Relaxed structures from a DFT study of interstitial F at the coincidence interface of RuAl(110) with Ti-terminated TiN(111)

They can include metastable forms and reference structures, such as a clean host or a free molecule. Learned potentials proposed many of the starting structures, and made any amorphous part.

A slab (Al78FN63Ru78Ti84, net moment 15 μB), relaxed in r2SCAN with the first 68 atoms held:
304
Lattice="-2.9827 8.4365 0 -17.8964 -4.2182 0 0 0 33.09" pbc="T T F"
N -14.542 -3.151 12.512
N -12.57 -0.913 12.497
N -15.535 -0.338 12.491
N -18.515 0.248 12.505
N -10.617 1.309 12.548
N -13.598 1.882 12.526
N -16.556 2.457 12.535
N -11.647 4.104 12.512
N -14.607 4.693 12.485
N -3.623 5.074 12.537
N -17.485 -2.55 12.551
N -9.612 -1.518 12.564
N -4.587 0.071 12.612
N -7.617 0.705 12.587
N -2.596 2.283 12.603
N -5.631 2.909 12.602
N -19.497 3.048 12.554
N -8.658 3.514 12.564
N -6.622 5.694 12.595
N -9.627 6.313 12.62
N -4.571 7.875 12.579
Ti -11.995 2.434 13.645
Ti -12.896 -2.577 13.671
Ti -15.791 -1.997 13.681
Ti -18.78 -1.41 13.663
Ti -7.98 -0.923 13.706
Ti -10.929 -0.317 13.71
Ti -13.887 0.222 13.735
Ti -16.855 0.752 13.744
Ti -19.837 1.321 13.712
Ti -8.972 1.828 13.741
Ti -14.958 3.036 13.662
Ti -3.946 3.429 13.73
Ti -17.883 3.623 13.701
Ti -20.792 4.231 13.72
Ti -12.997 5.222 13.688
Ti -4.922 6.165 13.694
Ti -7.95 6.827 13.738
Ti -2.849 0.608 13.771
Ti -5.904 1.201 13.764
Ti -7.011 4.033 13.758
Ti -10.038 4.619 13.76
Ru -15.47 -3.628 15.797
Ru -12.335 0.42 15.821
Ru -9.36 0.365 15.821
Ru -15.378 0.53 15.838
Ru -18.414 0.641 15.845
Ru -15.34 4.634 15.788
Ru -6.486 0.363 15.936
Ru -0.652 0.641 15.897
Ru -12.19 4.625 15.875
Ru -6.302 4.822 15.922
Ru -3.452 4.836 15.864
Al -13.932 -1.593 16.047
Ru -3.638 0.549 16
Ru -9.165 4.659 15.965
Al -10.859 -1.746 16.077
Al -17.003 -1.483 16.068
Al -13.752 2.548 16.07
Al -10.732 2.527 16.069
Al -7.798 2.546 16.138
Al -16.845 2.63 16.089
Al -2.088 2.718 16.123
Al -19.919 2.755 16.115
Al -7.808 -1.767 16.24
Al -4.996 2.647 16.172
Al -4.99 6.977 16.248
Al -7.888 6.814 16.363
F -14.563 -3.121 5.262
Ti -12.888 -2.585 6.485
Ti -15.901 -1.991 6.489
Ti -18.872 -1.397 6.534
Ti -7.921 -0.963 6.54
Ti -10.916 -0.371 6.52
Ti -0.017 0.01 6.542
Ti -13.891 0.247 6.513
Ti -16.887 0.818 6.519
Ti -19.873 1.427 6.533
Ti -8.915 1.845 6.536
Ti -11.899 2.447 6.517
Ti -14.87 3.029 6.514
Ti -3.972 3.437 6.546
Ti -17.885 3.627 6.498
Ti -9.912 4.658 6.539
Ti -12.904 5.257 6.522
Ti -4.964 6.248 6.549
Ti -2.977 0.622 6.55
Ti -5.946 1.235 6.556
Ti -6.941 4.049 6.559
Ti -7.934 6.863 6.557
N -16.224 -3.674 7.613
N -11.229 -2.044 7.632
N -14.231 -1.458 7.599
N -17.226 -0.851 7.634
N -9.255 0.165 7.646
N -12.233 0.762 7.631
N -15.232 1.354 7.627
N -18.214 1.94 7.633
N -10.248 2.979 7.647
N -13.23 3.577 7.631
N -2.306 3.961 7.649
N -16.223 4.166 7.6
N -11.244 5.792 7.646
N -6.275 -0.438 7.676
N -1.316 1.151 7.663
N -4.292 1.76 7.676
N -7.27 2.374 7.674
N -5.29 4.572 7.676
N -8.266 5.186 7.674
N -3.302 6.772 7.662
N -6.283 7.387 7.679
Ti -14.566 -3.14 8.815
Ti -17.538 -2.543 8.844
Ti -9.591 -1.516 8.845
Ti -12.568 -0.926 8.823
Ti -15.565 -0.331 8.826
Ti -18.541 0.274 8.845
Ti -10.584 1.295 8.848
Ti -13.568 1.888 8.833
Ti -16.558 2.483 8.828
Ti -19.528 3.083 8.847
Ti -14.57 4.71 8.826
Ti -4.623 0.087 8.9
Ti -7.605 0.696 8.878
Ti -2.63 2.278 8.874
Ti -5.613 2.891 8.89
Ti -8.599 3.507 8.882
Ti -11.584 4.112 8.851
Ti -3.629 5.094 8.869
Ti -6.614 5.708 8.887
Ti -9.594 6.316 8.873
Ti -4.623 7.908 8.879
N -12.907 -2.599 10.069
N -15.878 -2.012 10.079
N -18.864 -1.409 10.102
N -7.938 -0.978 10.126
N -10.92 -0.377 10.09
N -13.901 0.209 10.071
N -2.962 0.611 10.138
N -16.877 0.803 10.078
N -5.95 1.226 10.149
N -19.859 1.403 10.101
N -8.935 1.835 10.12
N -11.92 2.432 10.085
N -14.907 3.021 10.07
N -3.963 3.416 10.127
N -17.877 3.615 10.08
N -6.954 4.036 10.138
N -20.851 4.218 10.106
N -9.933 4.65 10.12
N -12.913 5.25 10.086
N -4.952 6.236 10.13
N -7.937 6.85 10.146
Ti -16.207 -3.686 11.348
Ti -11.242 -2.051 11.327
Ti -14.215 -1.462 11.31
Ti -17.206 -0.879 11.325
Ti -12.261 0.761 11.334
Ti -15.223 1.345 11.342
Ti -10.28 2.971 11.346
Ti -13.267 3.564 11.31
Ti -16.227 4.158 11.313
Ti -6.28 -0.448 11.388
Ti -9.278 0.17 11.362
Ti -1.286 1.131 11.377
Ti -4.27 1.754 11.418
Ti -18.198 1.917 11.351
Ti -7.277 2.361 11.392
Ti -2.31 3.938 11.36
Ti -5.303 4.562 11.386
Ti -8.296 5.195 11.407
Ti -11.267 5.785 11.374
Ti -3.271 6.752 11.364
Ti -6.266 7.379 11.4
Al -16.867 4.732 18.047
Al -16.899 -3.651 18.086
Ru -15.395 -1.578 18.088
Ru -12.378 -1.641 18.081
Ru -18.389 -1.538 18.134
Al -10.866 0.448 18.071
Al -16.879 0.544 18.073
Al -13.86 0.483 18.06
Ru -15.348 2.603 18.097
Ru -12.339 2.561 18.107
Ru -9.369 2.566 18.144
Ru -18.371 2.662 18.112
Al -13.844 4.672 18.062
Al -1.973 4.784 18.099
Ru -9.386 -1.674 18.152
Al -7.918 0.463 18.154
Al -4.97 0.512 18.222
Al -1.992 0.568 18.17
Ru -6.415 2.604 18.186
Ru -3.46 2.654 18.174
Al -10.842 4.655 18.151
Al -7.855 4.698 18.209
Al -4.912 4.751 18.168
Ru -3.454 6.901 18.183
Ru -9.395 6.783 18.277
Ru -6.41 6.862 18.279
Al -16.864 -1.582 20.23
Al -13.877 -1.607 20.206
Al -10.899 -1.629 20.237
Ru -18.356 0.531 20.219
Ru -15.366 0.508 20.199
Ru -12.378 0.484 20.202
Ru -9.41 0.477 20.241
Ru -0.455 0.54 20.244
Al -16.857 2.623 20.216
Al -13.865 2.597 20.218
Ru -18.352 4.742 20.2
Ru -15.366 4.712 20.192
Ru -12.384 4.69 20.228
Al -7.931 -1.63 20.315
Ru -6.434 0.492 20.289
Ru -3.442 0.525 20.292
Al -19.838 2.642 20.263
Al -10.883 2.589 20.25
Al -7.911 2.596 20.288
Al -4.928 2.621 20.298
Al -1.953 2.639 20.272
Ru -9.393 4.697 20.28
Ru -6.404 4.724 20.291
Ru -3.43 4.748 20.259
Al -4.911 6.853 20.334
Al -7.906 6.829 20.36
Al -16.851 -3.701 22.337
Ru -15.364 -1.6 22.337
Ru -12.389 -1.612 22.342
Al -16.856 0.51 22.322
Al -13.874 0.5 22.315
Al -10.9 0.494 22.341
Ru -15.366 2.61 22.335
Ru -12.386 2.602 22.349
Al -16.857 4.723 22.314
Al -13.882 4.71 22.326
Ru -18.346 -1.592 22.363
Ru -9.418 -1.619 22.381
Al -7.925 0.494 22.375
Al -4.932 0.504 22.39
Al -1.937 0.516 22.373
Ru -18.343 2.622 22.354
Ru -9.405 2.604 22.382
Ru -6.42 2.611 22.403
Ru -3.435 2.62 22.395
Al -10.902 4.71 22.359
Al -7.908 4.719 22.388
Al -4.916 4.73 22.385
Al -1.938 4.733 22.355
Ru -9.411 6.823 22.416
Ru -6.411 6.837 22.425
Ru -3.422 6.844 22.396
Al -13.876 -1.606 24.445
Ru -18.34 0.507 24.445
Ru -15.365 0.504 24.426
Ru -12.392 0.5 24.436
Al -16.853 2.614 24.448
Al -13.879 2.61 24.445
Ru -18.343 4.726 24.434
Ru -15.37 4.718 24.429
Ru -12.394 4.714 24.448
Al -16.85 -1.602 24.452
Al -10.906 -1.61 24.466
Al -7.924 -1.61 24.494
Ru -9.413 0.499 24.462
Ru -6.426 0.502 24.48
Ru -3.431 0.509 24.479
Ru -0.443 0.512 24.459
Al -19.827 2.617 24.478
Al -10.903 2.608 24.468
Al -7.917 2.61 24.494
Al -4.925 2.613 24.5
Al -1.935 2.617 24.479
Ru -9.409 4.715 24.472
Ru -6.416 4.72 24.483
Ru -3.426 4.725 24.472
Al -7.913 6.83 24.512
Al -4.916 6.834 24.506
Al -16.842 -3.718 26.537
Ru -15.362 -1.606 26.546
Al -16.846 0.503 26.526
Al -13.881 0.502 26.523
Al -10.911 0.502 26.539
Ru -15.364 2.613 26.544
Al -16.855 4.721 26.524
Al -13.888 4.724 26.53
Al -10.91 4.724 26.548
Al -1.926 4.723 26.547
Ru -18.334 -1.604 26.561
Ru -12.397 -1.607 26.552
Ru -9.421 -1.607 26.572
Al -7.926 0.503 26.557
Al -4.927 0.502 26.563
Al -1.93 0.5 26.555
Ru -18.332 2.613 26.558
Ru -12.398 2.611 26.553
Ru -9.418 2.612 26.575
Ru -6.422 2.612 26.588
Ru -3.424 2.613 26.581
Al -7.917 4.723 26.561
Al -4.918 4.723 26.562
Ru -9.414 6.83 26.589
Ru -6.414 6.831 26.593
Ru -3.418 6.832 26.582

A slab (Al78FN63Ru78Ti84, net moment 15 μB), relaxed in r2SCAN with the first 68 atoms held:
304
Lattice="-2.9827 8.4365 0 -17.8964 -4.2182 0 0 0 33.09" pbc="T T F"
N -14.542 -3.151 12.512
N -12.57 -0.913 12.497
N -15.535 -0.338 12.491
N -18.515 0.248 12.505
N -10.617 1.309 12.548
N -13.598 1.882 12.526
N -16.556 2.457 12.535
N -11.647 4.104 12.512
N -14.607 4.693 12.485
N -3.623 5.074 12.537
N -17.485 -2.55 12.551
N -9.612 -1.518 12.564
N -4.587 0.071 12.612
N -7.617 0.705 12.587
N -2.596 2.283 12.603
N -5.631 2.909 12.602
N -19.497 3.048 12.554
N -8.658 3.514 12.564
N -6.622 5.694 12.595
N -9.627 6.313 12.62
N -4.571 7.875 12.579
Ti -11.995 2.434 13.645
Ti -12.896 -2.577 13.671
Ti -15.791 -1.997 13.681
Ti -18.78 -1.41 13.663
Ti -7.98 -0.923 13.706
Ti -10.929 -0.317 13.71
Ti -13.887 0.222 13.735
Ti -16.855 0.752 13.744
Ti -19.837 1.321 13.712
Ti -8.972 1.828 13.741
Ti -14.958 3.036 13.662
Ti -3.946 3.429 13.73
Ti -17.883 3.623 13.701
Ti -20.792 4.231 13.72
Ti -12.997 5.222 13.688
Ti -4.922 6.165 13.694
Ti -7.95 6.827 13.738
Ti -2.849 0.608 13.771
Ti -5.904 1.201 13.764
Ti -7.011 4.033 13.758
Ti -10.038 4.619 13.76
Ru -15.47 -3.628 15.797
Ru -12.335 0.42 15.821
Ru -9.36 0.365 15.821
Ru -15.378 0.53 15.838
Ru -18.414 0.641 15.845
Ru -15.34 4.634 15.788
Ru -6.486 0.363 15.936
Ru -0.652 0.641 15.897
Ru -12.19 4.625 15.875
Ru -6.302 4.822 15.922
Ru -3.452 4.836 15.864
Al -13.932 -1.593 16.047
Ru -3.638 0.549 16
Ru -9.165 4.659 15.965
Al -10.859 -1.746 16.077
Al -17.003 -1.483 16.068
Al -13.752 2.548 16.07
Al -10.732 2.527 16.069
Al -7.798 2.546 16.138
Al -16.845 2.63 16.089
Al -2.088 2.718 16.123
Al -19.919 2.755 16.115
Al -7.808 -1.767 16.24
Al -4.996 2.647 16.172
Al -4.99 6.977 16.248
Al -7.888 6.814 16.363
F -6.286 7.388 5.218
Ti -17.88 -4.201 6.541
Ti -12.897 -2.586 6.5
Ti -15.893 -1.99 6.508
Ti -7.9 -0.967 6.543
Ti -10.908 -0.364 6.514
Ti -13.897 0.227 6.502
Ti -2.981 0.59 6.519
Ti -16.887 0.819 6.507
Ti -8.922 1.842 6.538
Ti -11.902 2.444 6.516
Ti -1.003 2.813 6.532
Ti -14.888 3.041 6.505
Ti -17.882 3.632 6.511
Ti -9.898 4.67 6.542
Ti -12.892 5.258 6.517
Ti -2.004 5.641 6.53
Ti -4.993 6.271 6.517
Ti -7.896 6.871 6.524
Ti -5.949 1.238 6.566
Ti -3.972 3.434 6.555
Ti -6.942 4.04 6.569
N -16.222 -3.673 7.63
N -11.239 -2.048 7.623
N -14.229 -1.455 7.615
N -17.224 -0.861 7.624
N -9.251 0.162 7.644
N -12.238 0.762 7.623
N -15.227 1.355 7.615
N -18.219 1.949 7.624
N -10.25 2.982 7.642
N -13.233 3.576 7.622
N -16.222 4.166 7.615
N -11.239 5.793 7.647
N -6.267 -0.441 7.675
N -1.318 1.146 7.654
N -4.287 1.757 7.672
N -7.272 2.371 7.675
N -2.312 3.96 7.654
N -5.287 4.576 7.668
N -8.262 5.191 7.671
N -3.309 6.776 7.654
N -6.281 7.39 7.743
Ti -14.566 -3.139 8.822
Ti -17.54 -2.543 8.845
Ti -9.587 -1.515 8.844
Ti -12.571 -0.921 8.824
Ti -15.561 -0.326 8.827
Ti -18.544 0.272 8.843
Ti -10.586 1.294 8.846
Ti -13.571 1.888 8.826
Ti -16.554 2.48 8.827
Ti -19.529 3.083 8.848
Ti -11.583 4.112 8.849
Ti -14.567 4.705 8.826
Ti -4.631 0.094 8.905
Ti -7.607 0.697 8.879
Ti -2.632 2.275 8.871
Ti -5.616 2.891 8.89
Ti -8.599 3.503 8.88
Ti -3.635 5.097 8.868
Ti -6.614 5.695 8.891
Ti -9.588 6.318 8.873
Ti -4.609 7.912 8.88
N -12.906 -2.599 10.071
N -15.879 -2.009 10.081
N -18.866 -1.41 10.101
N -7.935 -0.978 10.125
N -10.92 -0.378 10.088
N -13.901 0.212 10.07
N -2.961 0.611 10.138
N -16.879 0.802 10.077
N -5.95 1.227 10.149
N -19.861 1.403 10.099
N -8.936 1.835 10.119
N -11.922 2.432 10.082
N -14.905 3.019 10.068
N -3.962 3.417 10.126
N -17.877 3.613 10.081
N -6.953 4.036 10.139
N -20.851 4.218 10.106
N -9.933 4.651 10.118
N -12.912 5.25 10.085
N -4.95 6.236 10.129
N -7.937 6.85 10.146
Ti -16.208 -3.687 11.349
Ti -11.242 -2.051 11.326
Ti -14.215 -1.461 11.312
Ti -17.205 -0.878 11.325
Ti -12.26 0.762 11.333
Ti -15.223 1.345 11.342
Ti -10.28 2.971 11.346
Ti -13.266 3.564 11.31
Ti -16.227 4.158 11.314
Ti -6.281 -0.449 11.391
Ti -9.279 0.169 11.362
Ti -1.288 1.133 11.379
Ti -4.268 1.755 11.42
Ti -18.197 1.917 11.35
Ti -7.276 2.36 11.392
Ti -2.308 3.938 11.36
Ti -5.301 4.562 11.389
Ti -8.298 5.195 11.409
Ti -11.268 5.785 11.374
Ti -3.271 6.751 11.367
Ti -6.267 7.378 11.397
Al -16.867 4.735 18.047
Al -16.899 -3.648 18.086
Ru -15.394 -1.575 18.088
Ru -12.377 -1.638 18.081
Ru -18.389 -1.534 18.134
Al -16.878 0.548 18.073
Al -13.86 0.486 18.06
Al -10.866 0.451 18.071
Ru -15.347 2.606 18.097
Ru -12.338 2.564 18.107
Ru -9.369 2.57 18.145
Ru -18.371 2.666 18.112
Al -13.844 4.676 18.062
Al -1.973 4.787 18.099
Ru -9.386 -1.67 18.152
Al -7.918 0.467 18.154
Al -4.97 0.516 18.222
Al -1.992 0.571 18.17
Ru -6.415 2.608 18.186
Ru -3.46 2.658 18.174
Al -10.841 4.659 18.151
Al -7.854 4.701 18.209
Al -4.912 4.755 18.168
Ru -3.454 6.905 18.183
Ru -9.395 6.786 18.278
Ru -6.41 6.866 18.28
Al -16.864 -1.575 20.23
Al -13.877 -1.6 20.206
Al -10.898 -1.622 20.237
Ru -18.356 0.538 20.219
Ru -15.365 0.515 20.199
Ru -12.377 0.49 20.203
Ru -9.409 0.484 20.241
Ru -0.454 0.547 20.244
Al -16.857 2.63 20.216
Al -13.864 2.604 20.218
Ru -18.351 4.749 20.2
Ru -15.365 4.719 20.192
Ru -12.384 4.697 20.228
Al -7.931 -1.623 20.316
Ru -6.434 0.499 20.289
Ru -3.441 0.532 20.292
Al -19.838 2.649 20.263
Al -10.882 2.596 20.251
Al -7.911 2.603 20.289
Al -4.928 2.628 20.298
Al -1.952 2.646 20.272
Ru -9.392 4.704 20.281
Ru -6.403 4.731 20.292
Ru -3.429 4.754 20.259
Al -4.91 6.86 20.334
Al -7.906 6.836 20.36
Al -16.851 -3.691 22.337
Ru -15.363 -1.59 22.337
Ru -12.389 -1.603 22.342
Al -16.856 0.52 22.322
Al -13.874 0.51 22.316
Al -10.899 0.503 22.342
Ru -15.366 2.62 22.335
Ru -12.385 2.611 22.349
Al -16.856 4.733 22.315
Al -13.881 4.72 22.326
Ru -18.345 -1.583 22.363
Ru -9.417 -1.609 22.381
Al -7.925 0.503 22.376
Al -4.932 0.513 22.39
Al -1.936 0.526 22.373
Ru -18.343 2.631 22.354
Ru -9.404 2.614 22.383
Ru -6.42 2.621 22.404
Ru -3.434 2.63 22.395
Al -10.901 4.719 22.36
Al -7.907 4.729 22.388
Al -4.915 4.739 22.385
Al -1.937 4.742 22.355
Ru -9.411 6.833 22.416
Ru -6.411 6.846 22.425
Ru -3.421 6.854 22.396
Al -13.876 -1.595 24.445
Ru -18.339 0.519 24.445
Ru -15.364 0.516 24.426
Ru -12.391 0.511 24.436
Al -16.852 2.625 24.448
Al -13.879 2.621 24.445
Ru -18.343 4.738 24.434
Ru -15.37 4.73 24.43
Ru -12.394 4.725 24.448
Al -16.85 -1.591 24.452
Al -10.905 -1.599 24.466
Al -7.924 -1.599 24.495
Ru -9.413 0.51 24.462
Ru -6.425 0.513 24.48
Ru -3.431 0.52 24.479
Ru -0.442 0.523 24.459
Al -19.827 2.628 24.478
Al -10.902 2.619 24.468
Al -7.916 2.621 24.494
Al -4.925 2.625 24.5
Al -1.935 2.628 24.479
Ru -9.409 4.726 24.473
Ru -6.415 4.732 24.483
Ru -3.425 4.736 24.472
Al -7.912 6.841 24.512
Al -4.915 6.846 24.506
Al -16.841 -3.706 26.537
Ru -15.362 -1.593 26.546
Al -16.846 0.516 26.526
Al -13.881 0.515 26.523
Al -10.911 0.515 26.539
Ru -15.364 2.625 26.544
Al -16.854 4.733 26.525
Al -13.887 4.736 26.53
Al -10.91 4.737 26.548
Al -1.925 4.735 26.547
Ru -18.333 -1.592 26.561
Ru -12.396 -1.595 26.552
Ru -9.42 -1.595 26.572
Al -7.925 0.515 26.557
Al -4.927 0.514 26.563
Al -1.929 0.513 26.555
Ru -18.331 2.626 26.558
Ru -12.397 2.623 26.553
Ru -9.417 2.624 26.575
Ru -6.421 2.624 26.588
Ru -3.423 2.625 26.581
Al -7.917 4.736 26.562
Al -4.917 4.735 26.563
Ru -9.413 6.843 26.589
Ru -6.414 6.843 26.594
Ru -3.417 6.844 26.581

A slab (Al78FN63Ru78Ti84, net moment 16 μB), relaxed in r2SCAN with the first 68 atoms held:
304
Lattice="-2.9827 8.4365 0 -17.8964 -4.2182 0 0 0 33.09" pbc="T T F"
N -14.542 -3.151 12.512
N -12.57 -0.913 12.497
N -15.535 -0.338 12.491
N -18.515 0.248 12.505
N -10.617 1.309 12.548
N -13.598 1.882 12.526
N -16.556 2.457 12.535
N -11.647 4.104 12.512
N -14.607 4.693 12.485
N -3.623 5.074 12.537
N -17.485 -2.55 12.551
N -9.612 -1.518 12.564
N -4.587 0.071 12.612
N -7.617 0.705 12.587
N -2.596 2.283 12.603
N -5.631 2.909 12.602
N -19.497 3.048 12.554
N -8.658 3.514 12.564
N -6.622 5.694 12.595
N -9.627 6.313 12.62
N -4.571 7.875 12.579
Ti -11.995 2.434 13.645
Ti -12.896 -2.577 13.671
Ti -15.791 -1.997 13.681
Ti -18.78 -1.41 13.663
Ti -7.98 -0.923 13.706
Ti -10.929 -0.317 13.71
Ti -13.887 0.222 13.735
Ti -16.855 0.752 13.744
Ti -19.837 1.321 13.712
Ti -8.972 1.828 13.741
Ti -14.958 3.036 13.662
Ti -3.946 3.429 13.73
Ti -17.883 3.623 13.701
Ti -20.792 4.231 13.72
Ti -12.997 5.222 13.688
Ti -4.922 6.165 13.694
Ti -7.95 6.827 13.738
Ti -2.849 0.608 13.771
Ti -5.904 1.201 13.764
Ti -7.011 4.033 13.758
Ti -10.038 4.619 13.76
Ru -15.47 -3.628 15.797
Ru -12.335 0.42 15.821
Ru -9.36 0.365 15.821
Ru -15.378 0.53 15.838
Ru -18.414 0.641 15.845
Ru -15.34 4.634 15.788
Ru -6.486 0.363 15.936
Ru -0.652 0.641 15.897
Ru -12.19 4.625 15.875
Ru -6.302 4.822 15.922
Ru -3.452 4.836 15.864
Al -13.932 -1.593 16.047
Ru -3.638 0.549 16
Ru -9.165 4.659 15.965
Al -10.859 -1.746 16.077
Al -17.003 -1.483 16.068
Al -13.752 2.548 16.07
Al -10.732 2.527 16.069
Al -7.798 2.546 16.138
Al -16.845 2.63 16.089
Al -2.088 2.718 16.123
Al -19.919 2.755 16.115
Al -7.808 -1.767 16.24
Al -4.996 2.647 16.172
Al -4.99 6.977 16.248
Al -7.888 6.814 16.363
Ti -17.89 -4.203 6.531
Ti -12.9 -2.586 6.501
Ti -15.892 -1.992 6.508
Ti -18.882 -1.392 6.531
Ti -7.923 -0.965 6.541
Ti -10.908 -0.364 6.515
Ti -13.898 0.226 6.502
Ti -16.889 0.818 6.508
Ti -19.877 1.419 6.529
Ti -8.919 1.845 6.539
Ti -11.901 2.445 6.516
Ti -14.89 3.04 6.504
Ti -17.882 3.633 6.511
Ti -9.914 4.658 6.541
Ti -12.895 5.257 6.517
Ti -4.961 6.248 6.55
Ti -2.974 0.623 6.551
Ti -5.945 1.236 6.555
Ti -3.969 3.437 6.551
Ti -6.941 4.049 6.556
Ti -7.932 6.863 6.556
N -16.224 -3.674 7.629
N -11.242 -2.048 7.624
N -14.23 -1.455 7.616
N -17.218 -0.861 7.63
N -9.254 0.165 7.649
N -12.239 0.762 7.623
N -15.228 1.354 7.616
N -18.214 1.952 7.63
N -10.25 2.979 7.647
N -13.235 3.575 7.622
N -16.222 4.166 7.616
N -11.243 5.792 7.648
N -6.276 -0.438 7.675
N -1.311 1.149 7.657
N -4.291 1.76 7.677
N -7.271 2.373 7.672
N -2.307 3.96 7.654
N -5.289 4.572 7.675
N -8.266 5.185 7.672
N -3.3 6.775 7.656
N -6.281 7.387 7.677
Ti -14.565 -3.139 8.823
Ti -17.542 -2.546 8.846
Ti -9.59 -1.515 8.845
Ti -12.573 -0.921 8.824
Ti -15.559 -0.326 8.828
Ti -18.543 0.272 8.846
Ti -10.586 1.294 8.848
Ti -13.571 1.888 8.825
Ti -16.552 2.481 8.828
Ti -19.532 3.083 8.848
Ti -14.569 4.705 8.827
Ti -4.623 0.086 8.899
Ti -7.605 0.695 8.877
Ti -2.628 2.278 8.875
Ti -5.613 2.891 8.89
Ti -8.599 3.507 8.881
Ti -11.586 4.111 8.851
Ti -3.628 5.094 8.871
Ti -6.613 5.707 8.886
Ti -9.594 6.317 8.874
Ti -4.621 7.908 8.875
N -12.906 -2.599 10.072
N -15.878 -2.01 10.081
N -18.864 -1.41 10.103
N -7.937 -0.978 10.125
N -10.921 -0.377 10.089
N -13.901 0.212 10.071
N -2.961 0.61 10.137
N -16.877 0.803 10.078
N -5.95 1.226 10.148
N -19.859 1.403 10.101
N -8.936 1.835 10.119
N -11.922 2.432 10.083
N -14.906 3.019 10.069
N -3.962 3.416 10.127
N -17.876 3.614 10.081
N -6.954 4.036 10.137
N -20.852 4.217 10.106
N -9.935 4.65 10.119
N -12.913 5.249 10.086
N -4.951 6.236 10.129
N -7.938 6.85 10.146
Ti -16.206 -3.687 11.35
Ti -11.242 -2.051 11.326
Ti -14.215 -1.461 11.313
Ti -17.205 -0.879 11.325
Ti -12.261 0.762 11.334
Ti -15.223 1.345 11.343
Ti -10.279 2.971 11.347
Ti -13.266 3.564 11.31
Ti -16.226 4.158 11.315
Ti -6.28 -0.448 11.389
Ti -9.279 0.17 11.362
Ti -1.287 1.131 11.378
Ti -4.27 1.754 11.418
Ti -18.197 1.917 11.35
Ti -7.277 2.361 11.392
Ti -2.309 3.938 11.36
Ti -5.303 4.562 11.386
Ti -8.296 5.195 11.406
Ti -11.267 5.785 11.374
Ti -3.272 6.752 11.365
Ti -6.266 7.378 11.399
Al -16.867 4.732 18.048
Al -16.898 -3.651 18.088
Ru -15.395 -1.577 18.087
Ru -12.378 -1.64 18.08
Ru -18.389 -1.536 18.134
Al -10.866 0.448 18.071
Al -16.876 0.545 18.076
Al -13.862 0.484 18.064
Ru -15.347 2.603 18.095
Ru -12.339 2.561 18.106
Ru -9.368 2.567 18.144
Ru -18.371 2.662 18.112
Al -13.845 4.673 18.063
Al -1.973 4.785 18.1
Ru -9.386 -1.673 18.151
Al -7.919 0.464 18.156
Al -4.971 0.512 18.221
Al -1.991 0.569 18.17
Ru -6.415 2.605 18.186
Ru -3.46 2.655 18.173
Al -10.842 4.656 18.15
Al -7.853 4.699 18.208
Al -4.911 4.752 18.17
Ru -3.455 6.901 18.182
Ru -9.396 6.783 18.277
Ru -6.409 6.863 18.28
Al -16.863 -1.581 20.228
Al -13.877 -1.604 20.203
Al -10.897 -1.628 20.232
Ru -18.356 0.529 20.221
Ru -15.366 0.51 20.208
Ru -12.377 0.488 20.204
Ru -9.412 0.48 20.244
Ru -0.456 0.541 20.244
Al -16.857 2.623 20.214
Al -13.866 2.599 20.216
Al -10.88 2.592 20.248
Ru -18.35 4.744 20.202
Ru -15.367 4.713 20.193
Ru -12.383 4.692 20.227
Al -7.932 -1.627 20.316
Ru -6.435 0.494 20.289
Ru -3.443 0.526 20.291
Al -19.839 2.644 20.26
Al -7.911 2.598 20.289
Al -4.928 2.623 20.299
Al -1.955 2.639 20.269
Ru -9.391 4.699 20.279
Ru -6.403 4.725 20.292
Ru -3.427 4.748 20.262
Al -4.91 6.854 20.334
Al -7.906 6.83 20.358
Al -16.849 -3.697 22.335
Ru -15.362 -1.589 22.334
Ru -12.385 -1.609 22.336
Al -16.86 0.51 22.335
Al -13.87 0.505 22.328
Ru -15.368 2.604 22.332
Ru -12.381 2.606 22.343
Al -16.857 4.726 22.316
Al -13.883 4.71 22.323
Ru -18.351 -1.592 22.357
Ru -9.42 -1.615 22.38
Al -10.904 0.498 22.352
Al -7.926 0.496 22.377
Al -4.931 0.506 22.39
Al -1.94 0.515 22.37
Ru -18.347 2.624 22.351
Ru -9.405 2.606 22.383
Ru -6.42 2.613 22.404
Ru -3.434 2.623 22.396
Al -10.898 4.714 22.356
Al -7.909 4.72 22.387
Al -4.915 4.732 22.386
Al -1.933 4.733 22.366
Ru -9.409 6.827 22.415
Ru -6.413 6.837 22.423
Ru -3.419 6.845 22.396
Al -16.864 -1.601 24.429
Al -13.864 -1.606 24.425
Al -16.863 2.623 24.432
Al -13.867 2.618 24.424
Ru -18.349 4.736 24.435
Ru -15.364 4.717 24.428
Ru -12.389 4.725 24.441
Al -10.91 -1.602 24.467
Al -7.921 -1.602 24.492
Ru -18.337 0.511 24.463
Ru -15.365 0.508 24.478
Ru -12.394 0.504 24.454
Ru -9.416 0.503 24.465
Ru -6.424 0.507 24.479
Ru -3.43 0.511 24.478
Ru -0.447 0.506 24.452
Al -19.822 2.616 24.482
Al -10.905 2.611 24.469
Al -7.919 2.612 24.495
Al -4.922 2.616 24.501
Al -1.932 2.619 24.481
Ru -9.41 4.718 24.471
Ru -6.417 4.721 24.482
Ru -3.423 4.726 24.475
Al -7.912 6.833 24.512
Al -4.92 6.832 24.503
Al -16.868 -3.756 26.53
Ru -15.373 -1.696 26.491
Ru -12.414 -1.595 26.548
Ru -12.413 2.61 26.546
Ru -15.352 2.699 26.493
Al -16.851 4.719 26.505
Al -10.912 4.727 26.546
Al -13.865 4.761 26.517
Ru -18.315 -1.6 26.554
Ru -9.411 -1.589 26.569
Al -16.832 0.503 26.584
Al -13.895 0.499 26.58
Al -10.915 0.508 26.558
Al -7.921 0.512 26.557
Al -4.925 0.504 26.563
Al -1.928 0.502 26.553
Ru -18.315 2.604 26.555
Ru -9.42 2.615 26.575
Ru -6.423 2.614 26.586
Ru -3.421 2.614 26.582
Al -7.92 4.726 26.561
Al -4.924 4.715 26.563
Al -1.921 4.72 26.566
Ru -9.415 6.835 26.588
Ru -6.412 6.831 26.593
Ru -3.431 6.815 26.579
F -15.358 0.54 27.889
